Relaxed surfaces of YCa2Ir4Ge4 (I-42m)

Miller indices refer to the conventional cell with roughly a = 7.6 Å, c = 7.5 Å. A slab's termination, or an adsorbate's site, needn't be the most stable one. Unless it was free, the lattice is the bulk crystal's, which may come from another functional.

A (110) slab (4 Ca, 8 Ge, 8 Ir and 2 Y atoms), relaxed in r2SCAN with the first 10 atoms held:
22
Lattice="6.5571 0 0 -2.3097 6.1369 0 0 0 24.6601" pbc="T T F"
Ir 1.535 2.217 10.195
Y 0 0 11.618
Ge 2.997 0.767 11.618
Ge -0.338 3.075 11.618
Ir 3.883 3.11 11.618
Ir 1.542 4.73 11.618
Ir 1.535 2.217 13.042
Ge 2.918 4.216 13.646
Ca 4.34 1.534 14.314
Ca -0.093 4.603 14.314
Ir 3.812 5.508 7.934
Ge 0.865 1.249 8.199
Ca 4.418 1.487 8.928
Ca -0.164 4.658 8.928
Ge 2.91 4.204 9.592
Ge 0.747 1.08 14.905
Ir 3.571 5.159 15.718
Ir 5.913 1.682 16.771
Ir -0.508 6.127 16.771
Y 2.055 2.969 16.904
Ge 4.102 0.086 17.051
Ge -1.364 3.87 17.051

A (001) slab (12 Ca, 24 Ge, 24 Ir and 6 Y atoms), relaxed in r2SCAN with the first 28 atoms held:
66
Lattice="7.625 0 0 0 15.25 0 0 0 26.495" pbc="T T F"
Ca 3.813 0 11.382
Ca 0 3.813 11.382
Y 3.813 3.813 11.382
Ca 3.813 7.625 11.382
Ca 0 11.438 11.382
Y 3.813 11.438 11.382
Ir 6.619 1.006 12.417
Ir 1.006 6.619 12.417
Ir 6.619 8.631 12.417
Ir 1.006 14.244 12.417
Ge 1.434 1.434 12.777
Ge 6.191 6.191 12.777
Ge 1.434 9.059 12.777
Ge 6.191 13.816 12.777
Ge 5.246 2.379 13.718
Ge 2.379 5.246 13.718
Ge 5.246 10.004 13.718
Ge 2.379 12.871 13.718
Ir 2.806 2.806 14.078
Ir 4.819 4.819 14.078
Ir 2.806 10.431 14.078
Ir 4.819 12.444 14.078
Y 0 0 15.113
Ca 3.813 0 15.113
Ca 0 3.813 15.113
Y 0 7.625 15.113
Ca 3.813 7.625 15.113
Ca 0 11.438 15.113
Ca 3.482 7.676 8.016
Ca 4.153 15.201 8.014
Y 0.003 3.816 8.226
Ir 4.879 2.878 8.848
Ir 2.75 4.746 8.848
Ge 2.505 2.331 8.926
Ge 5.123 5.292 8.926
Ge 2.235 10.236 9.046
Ir 4.664 10.315 9.028
Ir 2.964 12.562 9.026
Ge 5.393 12.641 9.046
Ge 6.308 1.359 9.861
Ge 1.321 6.266 9.863
Ge 6.283 8.877 9.871
Ge 1.346 13.998 9.872
Ir 1.053 1.14 10.363
Ir 6.575 6.485 10.361
Ir 1.068 8.672 10.351
Ir 6.56 14.205 10.35
Ir 4.902 2.729 16.129
Ir 2.723 4.896 16.13
Ir 4.876 10.42 16.197
Ir 2.751 12.454 16.199
Ge 2.385 9.955 16.457
Ge 5.241 12.921 16.455
Ge 2.512 2.507 16.614
Ge 5.113 5.117 16.614
Ir 1.095 0.88 17.456
Ge 6.383 1.542 17.501
Ge 1.241 6.082 17.501
Ir 6.53 6.744 17.456
Ir 1.063 8.498 17.646
Ge 6.312 9.149 17.604
Ge 1.313 13.725 17.603
Ir 6.562 14.376 17.647
Ca 3.825 0.25 18.475
Ca 3.8 7.374 18.474
Y 3.818 11.436 18.494

A (101) slab (4 Ca, 8 Ge, 8 Ir and 2 Y atoms), relaxed in r2SCAN with the first 10 atoms held:
22
Lattice="6.5571 0 0 -2.1237 6.2037 0 0 0 24.5592" pbc="T T F"
Ir 1.535 2.352 10.096
Ca 6.464 0.066 11.54
Ge 2.918 0.839 11.534
Ge -0.338 3.165 11.545
Ir 1.535 4.826 11.504
Ir 3.883 3.148 11.576
Ir 1.542 2.347 12.984
Ge 2.918 4.363 13.54
Y 4.247 1.651 14.207
Ca -0.093 4.752 14.207
Ir 4.093 5.529 7.913
Ge 0.868 1.294 8.136
Ca 4.414 1.578 8.835
Y -0.115 4.793 9.005
Ge 2.982 4.301 9.532
Ge 0.691 1.256 14.846
Ir 3.604 5.443 15.515
Ir 5.693 1.864 16.587
Ir 1.667 0.058 16.66
Ge 3.958 0.205 16.924
Ca 1.993 3.173 16.945
Ge 5.113 4.084 16.903

A (301) slab (20 Ca, 40 Ge, 40 Ir and 10 Y atoms), relaxed in r2SCAN with the first 36 atoms held:
110
Lattice="12.4258 0 0 4.6791 14.5145 0 0 0 27.3299" pbc="T T F"
Ge 10.146 6.247 11.555
Ge 12.485 13.504 11.555
Ir 9.853 3.778 11.843
Ir 12.193 11.035 11.843
Ge 4.444 1.067 11.863
Ge 6.784 8.324 11.863
Ca 10.233 0.707 12.462
Ca 12.573 7.964 12.462
Ir 12.336 2.977 13.081
Ge 5.057 4.875 13.061
Ir 14.675 10.235 13.081
Ge 7.396 12.132 13.061
Ge 13.54 5.153 13.369
Ge 15.88 12.41 13.369
Ir 3.272 0.003 13.582
Ir 5.612 7.26 13.582
Ca 6.871 1.791 13.665
Y 8.041 5.419 13.665
Ir 11.088 5.494 13.748
Ca 9.211 9.048 13.665
Y 10.381 12.676 13.665
Ir 13.428 12.752 13.748
Ge 1.082 1.157 13.961
Ge 3.422 8.415 13.961
Ir 3.129 5.945 14.249
Ir 5.468 13.203 14.249
Ge 10.146 3.234 14.269
Ge 12.485 10.492 14.269
Ca 3.509 2.874 14.868
Ca 5.849 10.132 14.868
Ir 5.612 5.145 15.487
Ge 10.758 7.043 15.467
Ir 7.951 12.402 15.487
Ge 13.098 14.3 15.467
Ge 4.477 0.063 15.775
Ge 6.816 7.32 15.775
Ca 1.372 3.529 7.963
Ge 6.145 0.597 8.278
Ge 8.461 7.841 8.261
Ge 2.166 0.724 8.444
Ge 4.439 8.09 8.504
Ge 4.636 3.867 8.647
Ge 6.976 11.106 8.566
Ir 9.174 10.114 8.846
Ir 6.855 2.878 8.854
Ca 9.578 4.644 8.916
Ir 3.387 5.84 8.866
Ca 11.999 11.884 8.916
Ir 5.791 13.109 8.891
Ir 12.184 1.132 8.978
Ir 14.474 8.354 9.068
Y 9.175 1.09 9.174
Y 11.466 8.337 9.17
Ir 4.158 1.599 9.426
Ge 13.515 6.204 9.438
Ir 6.493 8.845 9.445
Ge 15.908 13.457 9.427
Ca 6.389 5.88 9.98
Ca 8.731 13.117 9.97
Ge 11.79 2.778 10.582
Ge 14.133 10.059 10.604
Ir 6.625 0.784 10.705
Ir 8.963 8.036 10.693
Y 4.942 11.183 10.867
Ge 7.812 3.069 11.016
Ge 10.147 10.341 11.003
Y 2.715 4.056 11.103
Ir 14.642 12.419 11.138
Ir 12.306 5.121 11.154
Ca 1.284 0.248 11.274
Ca 3.612 7.537 11.293
Ir 5.423 3.261 11.378
Ir 7.76 10.514 11.387
Ir 8.914 2.13 15.949
Ir 11.238 9.398 15.947
Ca 12.856 4.52 16.05
Ca 15.2 11.808 16.04
Ir 2.097 0.447 16.193
Ir 4.402 7.664 16.176
Y 13.9 8.453 16.229
Ge 6.87 3.384 16.316
Ge 9.19 10.638 16.324
Y 11.589 1.027 16.461
Ir 6.483 0.836 16.624
Ir 8.823 8.078 16.634
Ge 5.8 12.748 16.717
Ge 3.46 5.461 16.755
Ca 9.664 4.804 17.338
Ca 11.959 12.095 17.37
Ir 8.95 0.033 17.889
Ge 1.675 2.022 17.91
Ir 11.307 7.31 17.901
Ge 4.049 9.261 17.881
Y 4.594 2.571 18.148
Y 6.961 9.779 18.164
Ir 4.532 11.563 18.254
Ir 12.018 3.089 18.433
Ir 2.174 4.356 18.358
Ca 6.356 5.689 18.408
Ca 8.582 12.973 18.42
Ir 7.524 2.636 18.476
Ir 9.855 9.915 18.483
Ir 14.402 10.3 18.471
Ge 12.238 9.43 18.688
Ge 9.885 2.151 18.757
Ge 14.856 12.737 18.831
Ge 12.415 5.437 18.877
Ge 6.758 0.381 19.057
Ge 9.115 7.642 19.063
Ca 14.691 7.253 19.368

A (103) slab (20 Ca, 40 Ge, 40 Ir and 10 Y atoms), relaxed in r2SCAN with the first 36 atoms held:
110
Lattice="12.6205 0 0 4.6069 14.5376 0 0 0 27.1254" pbc="T T F"
Ge 5.649 3.713 11.498
Ge 7.952 10.982 11.498
Ir 4.418 1.544 11.708
Ir 6.721 8.812 11.708
Ge 9.667 3.431 11.787
Ge 11.971 10.7 11.787
Ca 4.655 6.524 12.38
Ca 6.959 13.792 12.38
Ge 11.397 6.882 12.974
Ge 13.701 14.151 12.974
Ir 1.981 2.316 13.052
Ir 4.285 9.585 13.052
Ge 2.225 4.798 13.262
Ge 4.528 12.067 13.262
Ir 10.112 1.851 13.449
Ir 12.415 9.12 13.449
Ca 6.959 1.794 13.563
Y 8.11 5.429 13.563
Ca 9.262 9.063 13.563
Y 10.414 12.697 13.563
Ir 4.414 3.657 13.676
Ir 6.717 10.925 13.676
Ge 12.559 1.524 13.863
Ge 14.862 8.792 13.863
Ir 13.631 6.623 14.073
Ir 15.935 13.891 14.073
Ge 3.957 1.241 14.152
Ge 6.26 8.51 14.152
Ca 11.565 4.334 14.745
Ca 13.869 11.602 14.745
Ge 5.687 4.693 15.339
Ge 7.991 11.961 15.339
Ir 8.892 0.126 15.417
Ir 11.195 7.395 15.417
Ge 9.135 2.609 15.627
Ge 11.438 9.877 15.627
Ca 13.517 3.652 7.941
Ge 7.893 4.056 8.251
Ge 10.128 11.293 8.259
Ge 11.244 1.827 8.502
Ge 13.62 9.145 8.56
Ge 13.302 13.113 8.728
Ge 11.083 5.833 8.804
Ir 8.669 6.394 8.836
Ir 13.233 6.738 8.782
Ir 10.916 13.634 8.817
Ir 15.462 14.031 8.878
Ir 0.789 0.777 9.036
Y 5.186 1.848 8.977
Ca 5.616 6.032 8.98
Y 7.52 9.131 8.981
Ca 7.859 13.33 8.97
Ir 3.102 8.019 9.146
Ir 10.087 3.712 9.331
Ge 2.689 5.637 9.329
Ir 12.33 10.976 9.328
Ge 4.934 12.916 9.346
Ca 8.491 1.243 9.991
Ca 10.816 8.503 9.981
Ge 2.257 1.869 10.482
Ge 4.612 9.137 10.506
Ir 7.685 4.453 10.711
Ca 15.088 11.394 10.696
Ir 9.983 11.735 10.722
Ge 7.937 6.956 10.995
Ir 5.552 11.392 11.047
Ge 10.25 14.23 10.991
Ir 3.221 4.09 11.051
Ca 12.675 4.218 11.208
Y 11.711 0.402 11.291
Ir 10.083 5.808 11.349
Y 14.041 7.649 11.287
Ir 12.391 13.076 11.342
Y 2.256 3.394 15.835
Ir 6.711 6.877 15.78
Y 4.577 10.681 15.839
Ir 9.022 14.142 15.777
Ca 5.989 14.348 15.922
Ir 11.337 1.523 16.074
Ge 9.122 6.595 16.134
Ir 13.633 8.822 16.078
Ge 11.438 13.839 16.13
Ir 7.909 4.394 16.408
Ca 3.542 7.069 16.426
Ir 10.199 11.653 16.413
Ge 13.107 6.442 16.623
Ge 15.449 13.689 16.644
Ca 5.381 2.23 17.146
Ca 7.677 9.496 17.135
Ge 12.676 2.468 17.788
Ir 5.549 5.132 17.795
Ge 15.009 9.735 17.771
Ir 7.809 12.427 17.796
Ir 13.703 4.656 17.978
Ca 10.522 4.479 18.141
Y 10.74 8.114 18.138
Ir 16.019 11.954 18.092
Y 8.424 0.822 18.151
Ir 4.743 9.433 18.248
Ca 12.846 11.757 18.158
Ge 3.618 0.197 18.317
Ir 2.383 2.176 18.341
Ir 8.238 6.503 18.309
Ir 10.515 13.793 18.29
Ge 5.981 7.438 18.401
Ge 3.448 4.368 18.57
Ge 5.773 11.563 18.632
Ge 7.533 4.142 18.876
Ge 9.804 11.433 18.867
Ca 4.979 14.362 19.191

A (310) slab (10 Ca, 20 Ge, 20 Ir and 5 Y atoms), relaxed in r2SCAN with the first 17 atoms held:
55
Lattice="7.4634 0 0 -3.7317 12.0562 0 0 0 26.7585" pbc="T T F"
Ge -1.396 8.738 11.277
Y 3.732 2.411 11.875
Ir -1.035 3.684 12.511
Ge 2.336 8.14 12.472
Ge 1.396 4.225 12.781
Ir 4.767 7.87 13.013
Ir 1.035 1.775 13.148
Ca 0 10.851 13.08
Ca 3.732 10.851 13.08
Ge 5.127 5.42 13.379
Ir 2.697 5.961 13.649
Ge 6.068 1.505 13.688
Y 0 7.234 14.286
Ge 2.336 0.907 14.884
Ir 2.697 8.507 14.923
Ge -2.336 9.047 15.193
Ir 4.767 0.637 15.424
Ge -1.405 10.686 7.725
Ge 1.211 8.165 7.93
Ge 5.152 6.661 8.01
Ca 7.169 0.516 8.337
Ir 2.775 6.471 8.288
Ir 0.999 10.543 8.272
Ca 3.633 1.401 8.476
Ir 4.667 4.345 8.577
Ge 2.304 4.122 8.824
Ir -1.046 8.49 8.814
Y 3.612 9.036 9.409
Ge 6.118 3.269 10.025
Ca 0.203 6.012 10.177
Ir -1.044 10.951 10.179
Ge 1.436 11.438 10.416
Ir 1.112 3.043 10.554
Ir 0.992 9.043 10.743
Ca 3.848 5.83 10.837
Ge 1.38 0.619 10.989
Ir 6.436 1.152 11.264
Ca 4.761 3.492 15.512
Ca 0.99 3.738 15.555
Ir 4.771 6.618 15.584
Ge 1.432 10.295 15.756
Ir -1.074 10.814 16.056
Ge 2.426 6.464 16.268
Y -0.11 0.74 16.839
Ge -1.213 5.749 17.203
Ir 2.75 1.402 17.329
Ca 0.082 8.405 17.786
Ca 3.556 9.313 17.797
Ir 1.087 5.387 17.858
Ir 1.108 11.372 17.858
Ir -0.968 3.48 17.973
Ge 4.975 1.722 18.243
Y 3.75 4.655 18.438
Ge 1.328 2.981 18.479
Ge -1.274 11.245 18.473

A (100) slab (12 Ca, 24 Ge, 24 Ir and 6 Y atoms), relaxed in r2SCAN with the first 28 atoms held:
66
Lattice="7.625 0 0 0 14.9267 0 0 0 26.7375" pbc="T T F"
Ca 0 0 11.463
Y 3.813 0 11.463
Ca 0 3.732 11.463
Ca 0 7.463 11.463
Y 3.813 7.463 11.463
Ca 0 11.195 11.463
Ir 2.806 2.697 12.469
Ir 4.819 4.767 12.469
Ir 2.806 10.16 12.469
Ir 4.819 12.23 12.469
Ge 5.246 2.336 12.896
Ge 2.379 5.127 12.896
Ge 5.246 9.799 12.896
Ge 2.379 12.591 12.896
Ge 1.434 1.396 13.841
Ge 6.191 6.068 13.841
Ge 1.434 8.859 13.841
Ge 6.191 13.531 13.841
Ir 6.619 1.035 14.269
Ir 1.006 6.428 14.269
Ir 6.619 8.498 14.269
Ir 1.006 13.892 14.269
Ca 3.813 0 15.275
Y 0 3.732 15.275
Ca 3.813 3.732 15.275
Ca 3.813 7.463 15.275
Y 0 11.195 15.275
Ca 3.813 11.195 15.275
Ca 3.831 3.746 7.917
Ca 3.796 11.121 7.855
Y 7.615 11.197 8.21
Ir 0.897 8.602 8.768
Ir 6.727 13.795 8.786
Ir 0.906 1.005 8.974
Ge 6.132 1.253 9.016
Ge 1.505 6.218 9.017
Ir 6.727 6.459 8.969
Ge 6.097 8.747 8.972
Ge 1.523 13.642 8.979
Ge 5.235 12.574 10.045
Ge 2.382 2.377 10.07
Ge 5.258 5.091 10.08
Ge 2.365 9.807 10.068
Ir 4.854 2.619 10.434
Ir 2.783 4.845 10.429
Ir 4.848 10.13 10.427
Ir 2.767 12.255 10.427
Ir 1.119 1.152 16.27
Ir 6.571 6.428 16.269
Ir 1.045 8.493 16.271
Ir 6.51 13.775 16.273
Ge 6.347 1.253 16.793
Ge 1.346 6.109 16.823
Ge 6.272 8.814 16.82
Ge 1.282 13.675 16.791
Ge 2.578 2.299 17.715
Ir 4.929 2.793 17.722
Ge 5.269 5.11 17.711
Ge 2.353 9.816 17.7
Ir 2.697 12.133 17.721
Ge 5.052 12.622 17.716
Ir 2.862 4.746 17.914
Ir 4.759 10.176 17.916
Y 3.811 7.463 18.527
Ca 0.101 3.624 18.727
Ca 7.526 11.297 18.725

A (211) slab (8 Ca, 16 Ge, 16 Ir and 4 Y atoms), relaxed in r2SCAN with the first 18 atoms held:
44
Lattice="6.5571 0 0 -0.186 10.6681 0 0 0 26.9343" pbc="T T F"
Ge 5.228 2.092 11.149
Ge 5.12 8.759 11.143
Ca 2.217 2.764 11.53
Y 2.124 8.098 11.53
Ir 3.844 0.062 11.638
Ir 5.976 6.883 12.242
Ir 5.968 3.996 12.283
Ca 0.093 0.116 13.081
Ir 1.759 5.485 13.06
Ge 4.096 5.455 13.078
Ge 3.104 0.12 13.853
Ge 0.873 3.464 14.244
Ge 0.794 7.465 14.251
Y 4.433 2.802 14.632
Ca 4.34 8.136 14.632
Ir 5.968 5.435 14.739
Ir 1.728 1.588 15.343
Ir 1.535 9.369 15.385
Ge 5.158 0.119 7.656
Ge 2.924 3.419 8.056
Ge 2.842 7.384 8.186
Ca -0.031 8.15 8.404
Y 0.154 2.609 8.576
Ir 1.734 5.365 8.602
Ir 3.869 1.607 9.142
Ir 3.718 9.278 9.163
Ge 2.015 0.082 9.857
Ir 6.22 0.131 9.967
Ca 4.326 5.364 10.023
Ge 0.754 5.415 10.713
Ir 4.039 0.196 16.144
Ca 2.297 5.463 16.111
Ge 6.384 0.177 16.18
Ge 5.202 5.435 16.9
Ge 3.029 8.924 17.442
Ge 3.12 2.045 17.498
Y 0.209 7.979 17.726
Ir 1.567 0.099 17.828
Ca 0.288 2.995 17.881
Ir 3.8 4.122 18.344
Ir 3.876 6.926 18.311
Ca 5.08 0.06 19.011
Ir 6.257 5.617 19.026
Ge 2.042 5.578 19.217

A (112) slab (16 Ca, 32 Ge, 32 Ir and 8 Y atoms), relaxed in r2SCAN with the first 36 atoms held:
88
Lattice="12.6205 0 0 5.8069 11.2053 0 0 0 27.6148" pbc="T T F"
Ge 10.101 0.241 11.866
Ge 13.566 2.348 11.866
Ge 6.694 5.844 11.866
Ge 10.159 7.951 11.866
Ca 7.965 2.467 12.253
Ca 12.572 5.268 12.253
Ca 4.559 8.069 12.253
Ca 9.165 10.871 12.253
Ir 11.118 2.47 12.38
Ir 7.712 8.073 12.38
Ir 2.988 2.724 12.936
Ir 5.42 4.203 12.936
Ir 12.202 8.327 12.936
Ir 14.634 9.806 12.936
Y 12.524 0.159 13.787
Ir 5.424 1.457 13.828
Ge 3.231 5.063 13.793
Y 9.117 5.762 13.787
Ir 14.638 7.06 13.828
Ge 12.445 10.666 13.793
Ge 10.674 3.201 14.554
Ge 7.267 8.804 14.554
Ge 3.19 1.228 14.934
Ge 6.655 3.335 14.934
Ge 12.404 6.831 14.934
Ge 15.869 8.938 14.934
Ca 9.069 0.652 15.321
Ca 13.676 3.454 15.321
Ca 5.662 6.255 15.321
Ca 10.269 9.056 15.321
Ir 4.208 3.457 15.448
Ir 13.422 9.06 15.448
Ir 8.698 3.711 16.004
Ir 11.131 5.19 16.004
Ir 5.291 9.313 16.004
Ir 7.724 10.792 16.004
Ge 4.718 3.066 7.851
Ir 3.416 4.92 8.104
Y 6.921 9.895 8.163
Ge 11.88 1.226 8.439
Ge 8.37 6.996 8.41
Ge 13.704 4.84 8.708
Ge 4.393 7.058 8.694
Ge 9.666 10.821 8.732
Ca 2.247 2.022 9.046
Ca 7.104 4.302 9.105
Ca 11.377 6.643 9.073
Ge 7.812 1.171 9.151
Ir 5.486 1.352 9.276
Ca 15.724 9.841 9.284
Ir 14.61 7.032 9.357
Ir 9.915 1.715 9.885
Ir 12.346 3.267 9.875
Ir 6.439 7.467 9.853
Ir 9.061 8.827 9.896
Y 12.038 9.985 10.533
Ge 10.125 4.07 10.625
Ir 12.351 0.479 10.764
Y 3.476 4.982 10.795
Ir 8.881 6.079 10.751
Ge 6.734 9.706 10.937
Ge 4.96 2.204 11.453
Ge 14.148 7.877 11.46
Y 5.544 0.899 16.747
Ge 8.907 6.074 16.725
Ge 12.417 0.506 16.896
Ir 11.173 2.495 16.893
Y 15.076 6.744 16.947
Ir 7.66 8.049 16.854
Ge 3.661 3.991 17.578
Ge 13.201 9.82 17.72
Ge 8.882 9.867 18.131
Ge 9.115 2.387 18.186
Ge 12.248 4.315 18.157
Ge 5.352 7.899 18.152
Ca 6.588 3.939 18.38
Ca 11.667 7.254 18.399
Ir 6.478 10.015 18.418
Ir 9.762 4.778 18.492
Ir 7.45 0.821 18.728
Ir 14.451 4.823 18.846
Ir 11.053 10.307 18.839
Ca 16.165 10.707 18.77
Ca 1.879 1.618 18.918
Ir 4.373 5.891 18.898
Y 8.109 7.051 19.389
Ir 4.051 3.336 19.798
Ge 5.341 1.342 19.863

A (321) slab (12 Ca, 24 Ge, 24 Ir and 6 Y atoms), relaxed in r2SCAN with the first 27 atoms held:
66
Lattice="6.5571 0 0 -2.4957 16.262 0 0 0 27.7668" pbc="T T F"
Ir 1.349 14.824 11.568
Ge 0.794 3.986 11.719
Ca 2.217 1.234 11.978
Ir -0.55 9.404 11.964
Ge 1.786 9.371 11.976
Ge 5.12 7.194 12.741
Ir 5.968 2.3 12.952
Y 2.124 6.47 12.995
Ca 4.154 14.601 12.995
Ir -0.581 5.142 13.462
Ge -1.515 11.12 13.51
Ir 3.658 9.034 13.603
Ge 0.608 14.458 13.754
Ir 1.759 3.614 13.999
Ge 4.096 3.581 14.011
Ca 2.031 11.706 14.013
Ge 0.873 1.404 14.776
Y 4.433 0.68 15.03
Ca -0.093 8.811 15.03
Ir -0.775 12.773 14.987
Ge 0.794 5.33 15.545
Ir -0.767 15.615 15.497
Ir 5.968 3.244 15.638
Ge 2.918 8.668 15.789
Ca 4.34 5.917 16.047
Ir 1.573 14.086 16.034
Ge 3.91 14.053 16.045
Ge 2.689 15.337 7.825
Ge 2.928 2.54 8.654
Ca 1.937 10.646 9.034
Y 0.113 1.695 9.143
Ir 1.378 13.744 9.065
Ir 3.916 0.58 9.408
Ir 1.717 4.311 9.599
Ge 2.777 6.402 9.569
Ge -1.425 9.814 9.669
Ge -0.451 15.26 9.683
Ca -0.122 6.976 9.992
Ir 3.778 15.205 10.042
Y -0.523 12.533 10.848
Ge 2.84 12.965 10.774
Ir 3.671 8.081 10.868
Ca 4.308 4.061 11.007
Ir 3.688 10.875 11.435
Ge 5.194 0.623 11.528
Y 4.201 11.13 16.777
Ge 0.659 11.92 16.842
Ca 2.257 3.067 17.014
Ir 1.58 6.984 17.053
Ir 1.537 9.858 17.473
Ir -0.915 13.589 17.723
Ge 0.611 15.616 17.725
Ge 5.179 2.897 17.755
Ir 3.933 8.434 18.018
Ge -0.311 8.197 18.125
Ca 0.283 0.302 18.199
Ir 3.761 1.294 18.891
Ca 2.668 13.401 18.853
Ge 3.128 6.27 19.032
Y 0.173 5.276 19.264
Ir 3.821 4.068 19.387
Ir 1.583 8.078 19.586
Ge 2.905 10.143 19.558
Ca -0.439 10.89 19.618
Ir -0.336 2.664 19.872
Ge 2.009 2.568 20.055

A (312) slab (12 Ca, 24 Ge, 24 Ir and 6 Y atoms), relaxed in r2SCAN with the first 26 atoms held:
66
Lattice="6.5571 0 0 1.9377 16.3379 0 0 0 28.4599" pbc="T T F"
Ir 5.968 5.538 12.206
Ge 7.244 15.862 12.207
Ir 3.844 1.554 12.319
Ge 2.918 12.505 12.458
Ir 1.759 7.148 12.686
Ge 4.096 7.122 12.709
Y 4.247 15.286 12.713
Ge 7.351 9.318 13.479
Ir 8.1 14.229 13.642
Ca 6.65 1.88 13.726
Ca 4.34 10.049 13.726
Ge 0.873 5.388 14.232
Ir 1.535 11.402 14.231
Ir 5.968 7.417 14.344
Ge 3.104 2.031 14.483
Y 4.433 4.812 14.738
Ir 3.883 13.012 14.711
Ge 6.219 12.986 14.734
Ge 2.918 15.181 15.504
Ir 1.728 3.755 15.667
Ca 2.217 7.744 15.751
Ca 6.464 15.913 15.751
Ir 1.721 0.928 16.256
Ge 2.997 11.252 16.257
Ir 8.092 13.281 16.369
Ge 5.228 7.895 16.508
Ca 2.167 0.731 7.894
Ge 3.085 4.054 8.152
Ge 5.484 0.78 8.404
Ir 1.629 5.823 8.472
Y 6.54 3.729 8.828
Ge 4.844 13.978 9.549
Ir 3.948 2.41 9.571
Ca 4.268 6.646 9.576
Ca 1.862 14.444 9.768
Ir 5.85 15.978 10.119
Ge 4.925 9.999 10.187
Ir 3.777 12.044 10.334
Ge 7.313 6.694 10.434
Ir 6.252 1.273 10.724
Ge 2.012 1.286 10.761
Y 2.111 9.518 10.863
Ge 5.241 3.436 11.505
Ca 2.284 4.265 11.633
Ir 5.957 8.451 11.577
Ca 6.347 12.286 11.803
Ir 4.095 2.53 16.66
Ge 6.407 2.554 16.798
Y 6.55 10.681 16.769
Ge 3.164 4.639 17.646
Ir 3.815 9.697 17.835
Ca 4.254 13.599 17.825
Ir 3.766 6.846 18.031
Ca 6.653 5.454 18.192
Ir 1.728 2.774 18.276
Ge 3.269 0.916 18.389
Ge 7.272 13.72 18.45
Ir 6.279 8.587 18.584
Ge 2.016 8.329 18.775
Y 0.189 0.273 18.929
Ge 5.275 10.558 19.608
Ir 5.955 15.408 19.586
Ca 2.133 11.353 19.909
Ir 5.868 12.734 20.186
Ir 1.765 14.288 20.489
Ge 4.09 14.322 20.78

A (111) slab (10 Ca, 20 Ge, 20 Ir and 5 Y atoms), relaxed in r2SCAN with the first 19 atoms held:
55
Lattice="10.6697 0 0 5.2205 9.3053 0 0 0 25.409" pbc="T T F"
Ir 5.444 3.188 10.778
Ge 0.18 0.106 10.928
Y 2.839 1.662 11.203
Ca 8.174 1.662 11.203
Ca 5.449 6.315 11.203
Ge 10.832 3.994 12.021
Ge 8.783 7.493 12.021
Ge 12.785 7.487 12.029
Ir 10.903 1.786 12.782
Ir 6.892 8.635 12.782
Ir 14.676 8.594 12.841
Ir 10.779 6.312 12.963
Ge 5.515 3.23 13.113
Ca 5.563 0.134 13.389
Ca 2.839 4.787 13.389
Y 8.174 4.787 13.389
Ge 2.229 1.306 14.215
Ge 8.898 1.312 14.206
Ge 5.497 7.118 14.206
Ge 8.801 1.204 7.819
Ge 5.357 7.086 7.819
Ge 2.036 1.193 7.859
Ir 0.077 0.045 8.556
Ir 6.974 2.336 8.61
Ir 5.449 4.939 8.61
Ir 3.882 2.273 8.672
Ge 10.778 6.312 8.766
Ca 10.768 3.311 8.91
Ca 8.156 7.771 8.91
Y 13.306 7.792 9.019
Ge 5.497 0.802 9.704
Ge 3.389 4.401 9.704
Ge 7.518 4.403 9.714
Ir 12.228 5.518 10.638
Ir 10.795 7.964 10.638
Ir 9.37 5.487 10.663
Ir 7.018 2.483 14.987
Ir 5.599 4.906 14.987
Ir 4.119 2.412 15.054
Ge 10.793 6.32 15.229
Ir 0.187 0.109 15.292
Y 13.378 7.834 15.479
Ca 10.929 3.298 15.688
Ca 8.224 7.918 15.688
Ge 5.655 0.927 16.45
Ge 3.575 4.478 16.45
Ge 7.581 4.44 16.561
Ir 12.314 5.669 16.978
Ir 10.97 7.966 16.978
Ir 9.558 5.597 17.068
Ir 5.55 3.25 17.272
Ge 0.568 0.333 17.607
Ca 8.267 1.654 17.708
Y 3.163 1.852 17.725
Ca 5.488 6.4 17.708
